Relaxed surfaces of Ca6MoO8 (Fm-3m)

Miller indices refer to the conventional cell with roughly a = 9.6 Å. A slab's termination, or an adsorbate's site, needn't be the most stable one. Unless it was free, the lattice is the bulk crystal's, which may come from another functional.

A (100) slab with CO added as an adsorbate (1 C, 12 Ca, 2 Mo and 17 O atoms), relaxed in r2SCAN+U with the first 8 atoms held:
32
Lattice="6.6819 0 0 0 6.6819 0 0 0 22.4012" pbc="T T F"
Ca 3.343 0 6.255
Ca 6.681 3.341 6.255
Mo 0 0 6.431
O 1.427 1.426 6.358
O 5.257 1.425 6.359
O 1.426 5.256 6.357
O 5.256 5.256 6.359
O 0 0 8.442
O 3.342 0 8.627
O 0 3.342 8.627
Ca 1.689 1.689 8.658
Ca 4.996 1.687 8.664
Ca 1.687 4.996 8.663
Ca 4.994 4.994 8.658
O 3.341 3.341 8.951
Ca 6.679 3.346 11.035
Ca 3.346 6.68 11.036
O 1.894 1.895 11.054
O 4.786 1.898 11.065
Mo 3.342 3.342 11.081
O 1.897 4.786 11.065
O 4.785 4.785 11.056
O 3.337 0.005 13.317
O 0.005 3.338 13.314
O 3.336 3.336 13.273
Ca 1.638 1.639 13.367
Ca 5.035 1.648 13.407
Ca 1.647 5.036 13.404
Ca 5.039 5.039 13.408
O 0.004 0.005 13.699
C 5.798 5.808 15.874
O 6.327 6.344 16.723

A (100) slab with CO added as an adsorbate (1 C, 12 Ca, 2 Mo and 17 O atoms, net moment 2 μB), relaxed in r2SCAN+U with the first 8 atoms held:
32
Lattice="6.6819 0 0 0 6.6819 0 0 0 22.4012" pbc="T T F"
O -0.001 0 6.255
Ca 1.635 1.636 6.51
Ca 5.047 1.635 6.511
Ca 1.634 5.047 6.51
Ca 5.046 5.047 6.511
O 3.341 0 6.555
O 0 3.341 6.555
O 3.341 3.341 6.64
O 1.894 1.893 8.848
O 4.781 1.9 8.82
Mo 3.341 3.341 8.817
O 1.899 4.781 8.82
O 4.787 4.788 8.848
Ca 3.34 0 8.86
Ca -0.001 3.34 8.858
O 3.34 3.34 10.948
Ca 1.684 1.678 11.224
Ca 5.008 1.676 11.23
Ca 1.672 5.003 11.228
Ca 4.996 5.002 11.224
O 6.681 3.339 11.274
O 3.339 6.681 11.277
O 6.68 6.681 11.491
O 5.195 1.495 13.453
O 1.484 5.18 13.451
O 1.355 1.338 13.629
O 5.325 5.339 13.627
Mo 0.001 6.68 13.568
Ca 6.68 3.342 13.678
Ca 3.343 6.677 13.686
C 6.661 6.678 15.638
O 6.625 6.679 16.79

A (100) slab with CO added as an adsorbate (1 C, 12 Ca, 2 Mo and 17 O atoms), relaxed in r2SCAN+U with the first 8 atoms held:
32
Lattice="6.6819 0 0 0 6.6819 0 0 0 22.4012" pbc="T T F"
O -0.001 0 6.255
Ca 1.635 1.636 6.51
Ca 5.047 1.635 6.511
Ca 1.634 5.047 6.51
Ca 5.046 5.047 6.511
O 3.341 0 6.555
O 0 3.341 6.555
O 3.341 3.341 6.64
O 1.896 1.896 8.836
O 4.786 1.896 8.836
Mo 3.341 3.341 8.82
O 1.896 4.786 8.836
O 4.786 4.786 8.836
Ca 3.341 0 8.854
Ca 0 3.341 8.854
O 3.341 3.341 10.951
Ca 1.676 1.676 11.227
Ca 5.005 1.676 11.227
Ca 1.676 5.006 11.227
Ca 5.005 5.006 11.227
O 3.341 0 11.272
O 0 3.341 11.271
O 0 0 11.49
O 1.421 1.421 13.523
O 5.261 1.421 13.523
O 1.421 5.261 13.523
O 5.261 5.26 13.523
Mo -0.001 0 13.574
Ca 3.34 0 13.647
Ca 0.001 3.341 13.646
C 0.002 0 15.669
O 0.008 6.68 16.815

A (100) slab (12 Ca, 2 Mo and 16 O atoms), relaxed in r2SCAN+U with the first 8 atoms held:
30
Lattice="6.6819 0 0 0 6.6819 0 0 0 22.4012" pbc="T T F"
O -0.001 0 6.255
Ca 1.635 1.636 6.51
Ca 5.047 1.635 6.511
Ca 1.634 5.047 6.51
Ca 5.046 5.047 6.511
O 3.341 0 6.555
O 0 3.341 6.555
O 3.341 3.341 6.64
O 1.897 1.897 8.835
O 4.785 1.897 8.835
Mo 3.341 3.341 8.814
O 1.897 4.786 8.835
O 4.785 4.785 8.835
Ca 3.341 0 8.857
Ca 0 3.341 8.857
O 3.341 3.341 10.948
Ca 1.689 1.689 11.231
Ca 4.993 1.689 11.231
Ca 1.689 4.993 11.231
Ca 4.993 4.993 11.231
O 3.341 0 11.27
O 0 3.341 11.269
O 0 0 11.409
Mo -0.001 0 13.434
O 1.425 1.425 13.538
O 5.258 1.425 13.538
O 1.425 5.257 13.538
O 5.258 5.257 13.538
Ca 3.34 0 13.657
Ca 0.001 3.341 13.656

A (100) slab with H2O added as an adsorbate (12 Ca, 2 H, 2 Mo and 17 O atoms), relaxed in r2SCAN+U with the first 8 atoms held:
33
Lattice="6.6819 0 0 0 6.6819 0 0 0 22.4012" pbc="T T F"
Ca 3.343 0 6.255
Ca 6.681 3.341 6.255
Mo 0 0 6.431
O 1.427 1.426 6.358
O 5.257 1.425 6.359
O 1.426 5.256 6.357
O 5.256 5.256 6.359
O 0 0 8.442
O 0.001 3.342 8.621
O 3.34 6.681 8.624
Ca 1.688 1.687 8.656
Ca 4.997 1.684 8.671
Ca 1.687 4.996 8.659
Ca 4.995 4.996 8.656
O 3.341 3.343 8.953
Ca 0.014 3.364 11.034
Ca 3.321 6.664 11.043
O 1.895 1.89 11.06
O 4.781 1.897 11.056
Mo 3.335 3.348 11.07
O 1.906 4.776 11.062
O 4.791 4.788 11.068
O 3.358 0.005 13.302
O 3.348 3.335 13.283
O 6.671 3.313 13.277
Ca 1.672 1.66 13.363
Ca 4.985 1.695 13.377
Ca 5.032 5.001 13.388
Ca 1.713 4.96 13.625
O 6.613 0.08 13.663
H 0.18 6.462 14.606
O 0.922 5.538 15.609
H 0.913 5.583 16.562

A (100) slab with H2O added as an adsorbate (12 Ca, 2 H, 2 Mo and 17 O atoms), relaxed in r2SCAN+U with the first 8 atoms held:
33
Lattice="6.6819 0 0 0 6.6819 0 0 0 22.4012" pbc="T T F"
O -0.001 0 6.255
Ca 1.635 1.636 6.51
Ca 5.047 1.635 6.511
Ca 1.634 5.047 6.51
Ca 5.046 5.047 6.511
O 3.341 0 6.555
O 0 3.341 6.555
O 3.341 3.341 6.64
O 1.897 1.897 8.839
O 4.784 1.898 8.834
Mo 3.342 3.342 8.815
O 1.899 4.784 8.836
O 4.788 4.788 8.832
Ca 3.336 0.002 8.858
Ca 0.003 3.338 8.856
O 3.348 3.345 10.951
Ca 1.694 1.703 11.248
Ca 5.003 1.693 11.225
Ca 1.686 4.989 11.233
Ca 5.001 4.994 11.214
O 6.681 3.345 11.261
O 3.347 6.68 11.267
O 0.012 0.01 11.419
Mo 6.675 6.672 13.439
O 5.265 1.416 13.525
O 1.422 5.26 13.531
O 5.252 5.265 13.539
O 1.478 1.399 13.553
Ca 3.355 6.656 13.647
Ca 6.605 3.38 13.734
H 1.529 2.13 14.948
O 1.227 2.755 15.693
H 1.925 3.408 15.792

A (100) slab with H2O added as an adsorbate (12 Ca, 2 H, 2 Mo and 17 O atoms), relaxed in r2SCAN+U with the first 8 atoms held:
33
Lattice="6.6819 0 0 0 6.6819 0 0 0 22.4012" pbc="T T F"
Ca 3.343 0 6.255
Ca 6.681 3.341 6.255
Mo 0 0 6.431
O 1.427 1.426 6.358
O 5.257 1.425 6.359
O 1.426 5.256 6.357
O 5.256 5.256 6.359
O 0 0 8.442
O 3.332 0 8.634
O 0.004 3.341 8.638
Ca 1.691 1.69 8.654
Ca 4.991 1.684 8.667
Ca 1.691 4.992 8.657
Ca 4.99 4.997 8.663
O 3.335 3.341 8.926
Ca 3.275 0.001 11.036
O 4.803 1.884 11.048
Ca 0.035 3.343 11.005
O 4.804 4.8 11.042
O 1.9 1.907 11.093
Mo 3.358 3.341 11.079
O 1.905 4.77 11.093
O 3.436 3.34 13.198
O 3.366 0.004 13.348
Ca 5.045 1.582 13.346
O 6.593 3.344 13.3
Ca 5.046 5.105 13.329
Ca 1.732 1.637 13.552
Ca 1.741 5.043 13.574
O 0.045 6.68 13.653
H 0.286 3.342 14.26
O 1.359 3.34 15.275
H 1.114 3.337 16.2

A (100) slab with H2O added as an adsorbate (12 Ca, 2 H, 2 Mo and 17 O atoms), relaxed in r2SCAN+U with the first 8 atoms held:
33
Lattice="6.6819 0 0 0 6.6819 0 0 0 22.4012" pbc="T T F"
Ca 3.343 0 6.255
Ca 6.681 3.341 6.255
Mo 0 0 6.431
O 1.427 1.426 6.358
O 5.257 1.425 6.359
O 1.426 5.256 6.357
O 5.256 5.256 6.359
O 0 0 8.442
O 0.002 3.342 8.623
O 3.34 6.68 8.622
Ca 1.686 1.686 8.66
Ca 4.996 1.686 8.667
Ca 1.688 4.994 8.655
Ca 4.996 4.996 8.661
O 3.34 3.342 8.95
O 4.786 1.895 11.049
Ca 0.017 3.363 11.039
Ca 3.319 6.665 11.039
O 1.897 1.892 11.07
Mo 3.336 3.346 11.069
O 1.906 4.776 11.063
O 4.79 4.786 11.07
O 3.367 0.006 13.29
O 3.352 3.329 13.277
O 6.675 3.313 13.29
Ca 1.681 1.658 13.401
Ca 4.992 1.69 13.356
Ca 5.024 5.001 13.402
Ca 1.722 4.959 13.597
O 6.609 0.074 13.682
H 0.223 6.464 14.612
O 1.078 5.596 15.602
H 1.015 5.653 16.553

A (100) slab (12 Ca, 2 Mo and 16 O atoms), relaxed in r2SCAN+U with the first 8 atoms held:
30
Lattice="6.6819 0 0 0 6.6819 0 0 0 22.4012" pbc="T T F"
Ca 3.343 0 6.255
Ca 6.681 3.341 6.255
Mo 0 0 6.431
O 1.427 1.426 6.358
O 5.257 1.425 6.359
O 1.426 5.256 6.357
O 5.256 5.256 6.359
O 0 0 8.442
O 3.341 0 8.628
O 0 3.341 8.628
Ca 1.687 1.687 8.661
Ca 4.995 1.687 8.664
Ca 1.688 4.994 8.659
Ca 4.995 4.995 8.662
O 3.341 3.341 8.95
Ca 0.001 3.343 11.039
Ca 3.339 6.681 11.039
O 1.898 1.897 11.061
O 4.785 1.897 11.063
Mo 3.341 3.341 11.085
O 1.898 4.785 11.061
O 4.785 4.784 11.061
O 3.339 0 13.325
O 0 3.341 13.325
O 3.339 3.342 13.274
Ca 1.633 1.631 13.384
Ca 5.047 1.634 13.387
Ca 1.635 5.046 13.388
Ca 5.051 5.049 13.385
O 0.001 0 13.652

A (100) slab with OH added as an adsorbate (12 Ca, 1 H, 2 Mo and 17 O atoms, net moment 1 μB), relaxed in r2SCAN+U with the first 8 atoms held:
32
Lattice="6.6819 0 0 0 6.6819 0 0 0 22.4012" pbc="T T F"
O -0.001 0 6.255
Ca 1.635 1.636 6.51
Ca 5.047 1.635 6.511
Ca 1.634 5.047 6.51
Ca 5.046 5.047 6.511
O 3.341 0 6.555
O 0 3.341 6.555
O 3.341 3.341 6.64
O 1.895 1.895 8.843
O 4.785 1.898 8.831
Mo 3.341 3.341 8.816
O 1.897 4.785 8.831
O 4.788 4.788 8.837
Ca 3.338 0.003 8.857
Ca 0.002 3.338 8.857
O 3.344 3.344 10.95
Ca 4.998 1.688 11.228
Ca 1.688 4.998 11.228
Ca 4.993 4.993 11.232
O 3.343 0.002 11.257
Ca 1.697 1.697 11.257
O 0.002 3.343 11.257
O 0.012 0.012 11.551
O 1.403 1.403 13.542
O 5.26 1.429 13.458
O 1.429 5.26 13.458
O 5.265 5.265 13.501
Mo 6.669 6.669 13.545
Ca 6.673 3.347 13.68
Ca 3.347 6.673 13.68
O 6.571 6.571 15.511
H 0.462 0.463 16.024

A (100) slab with OH added as an adsorbate (12 Ca, 1 H, 2 Mo and 17 O atoms, net moment 1 μB), relaxed in r2SCAN+U with the first 8 atoms held:
32
Lattice="6.6819 0 0 0 6.6819 0 0 0 22.4012" pbc="T T F"
O -0.001 0 6.255
Ca 1.635 1.636 6.51
Ca 5.047 1.635 6.511
Ca 1.634 5.047 6.51
Ca 5.046 5.047 6.511
O 3.341 0 6.555
O 0 3.341 6.555
O 3.341 3.341 6.64
O 1.898 1.898 8.841
O 4.787 1.895 8.831
Mo 3.341 3.341 8.819
O 1.895 4.788 8.83
O 4.785 4.785 8.833
Ca 3.337 0.003 8.855
Ca 0.002 3.338 8.855
O 3.342 3.343 10.953
Ca 5.016 1.67 11.195
Ca 1.669 5.017 11.195
Ca 5.005 5.006 11.234
O 3.341 0.004 11.281
Ca 1.684 1.684 11.268
O 0.003 3.342 11.28
O 0.006 0.007 11.47
O 5.319 1.363 13.468
O 5.246 5.247 13.515
O 1.362 5.32 13.468
O 1.426 1.428 13.582
Mo 6.674 6.675 13.574
Ca 6.667 3.354 13.683
Ca 3.351 6.668 13.685
O 6.602 6.603 15.556
H 0.532 0.536 15.974

A (100) slab with O added as an adsorbate (12 Ca, 2 Mo and 17 O atoms, net moment 2 μB), relaxed in r2SCAN+U with the first 8 atoms held:
31
Lattice="6.6819 0 0 0 6.6819 0 0 0 22.4012" pbc="T T F"
O -0.001 0 6.255
Ca 1.635 1.636 6.51
Ca 5.047 1.635 6.511
Ca 1.634 5.047 6.51
Ca 5.046 5.047 6.511
O 3.341 0 6.555
O 0 3.341 6.555
O 3.341 3.341 6.64
O 1.896 1.896 8.833
O 4.786 1.896 8.833
Mo 3.341 3.342 8.826
O 1.896 4.787 8.833
O 4.786 4.787 8.833
Ca 3.342 0.001 8.851
Ca 0.001 3.342 8.851
O 3.341 3.341 10.958
Ca 1.652 1.652 11.207
Ca 5.032 1.652 11.207
Ca 1.652 5.032 11.207
Ca 5.03 5.03 11.209
O 3.342 0.001 11.299
O 0.001 3.342 11.298
O 0.001 0.001 11.434
O 1.371 1.371 13.51
O 5.312 1.371 13.51
O 1.37 5.312 13.51
O 5.312 5.312 13.511
Ca 3.34 0.002 13.654
Ca 0.001 3.34 13.651
Mo -0.001 0 13.768
O 0 0.001 15.475

A (100) slab with O2H added as an adsorbate (12 Ca, 1 H, 2 Mo and 18 O atoms, net moment 1 μB), relaxed in r2SCAN+U with the first 8 atoms held:
33
Lattice="6.6819 0 0 0 6.6819 0 0 0 22.4012" pbc="T T F"
O -0.001 0 6.255
Ca 1.635 1.636 6.51
Ca 5.047 1.635 6.511
Ca 1.634 5.047 6.51
Ca 5.046 5.047 6.511
O 3.341 0 6.555
O 0 3.341 6.555
O 3.341 3.341 6.64
O 1.893 1.895 8.829
O 4.781 1.898 8.841
Mo 3.34 3.342 8.818
O 1.894 4.786 8.828
O 4.784 4.788 8.841
Ca 3.349 0.001 8.855
Ca 6.672 3.342 8.857
O 3.331 3.344 10.955
Ca 1.676 1.68 11.201
Ca 4.989 1.674 11.249
Ca 1.669 5.01 11.197
O 3.333 0.002 11.279
O 6.666 3.345 11.271
Ca 4.984 5.007 11.255
O 6.655 0.004 11.486
Mo 0.065 0.001 13.546
O 1.38 1.424 13.458
O 5.308 1.399 13.546
O 1.382 5.259 13.452
O 5.309 5.293 13.557
Ca 6.667 3.34 13.674
Ca 3.354 0.004 13.777
O 0.309 6.668 15.535
O 1.751 0.053 15.856
H 1.711 6.64 16.815

A (100) slab with O2H added as an adsorbate (12 Ca, 1 H, 2 Mo and 18 O atoms, net moment 1 μB), relaxed in r2SCAN+U with the first 8 atoms held:
33
Lattice="6.6819 0 0 0 6.6819 0 0 0 22.4012" pbc="T T F"
O -0.001 0 6.255
Ca 1.635 1.636 6.51
Ca 5.047 1.635 6.511
Ca 1.634 5.047 6.51
Ca 5.046 5.047 6.511
O 3.341 0 6.555
O 0 3.341 6.555
O 3.341 3.341 6.64
O 1.894 1.895 8.826
O 4.782 1.897 8.84
Mo 3.341 3.341 8.817
O 1.895 4.786 8.828
O 4.784 4.786 8.841
Ca 3.35 0 8.856
Ca 6.673 3.34 8.858
O 3.332 3.342 10.954
Ca 1.672 1.673 11.192
Ca 1.675 5.005 11.205
Ca 4.988 5.007 11.245
Ca 4.984 1.675 11.259
O 6.667 3.341 11.269
O 3.334 6.68 11.277
O 6.655 0.004 11.485
O 1.384 1.409 13.44
O 1.394 5.247 13.461
O 5.328 5.294 13.547
Mo 0.058 6.676 13.544
O 5.299 1.401 13.554
Ca 6.68 3.331 13.673
Ca 3.336 0.002 13.777
O 0.301 0.055 15.531
O 1.741 6.611 15.868
H 1.735 0.379 16.721
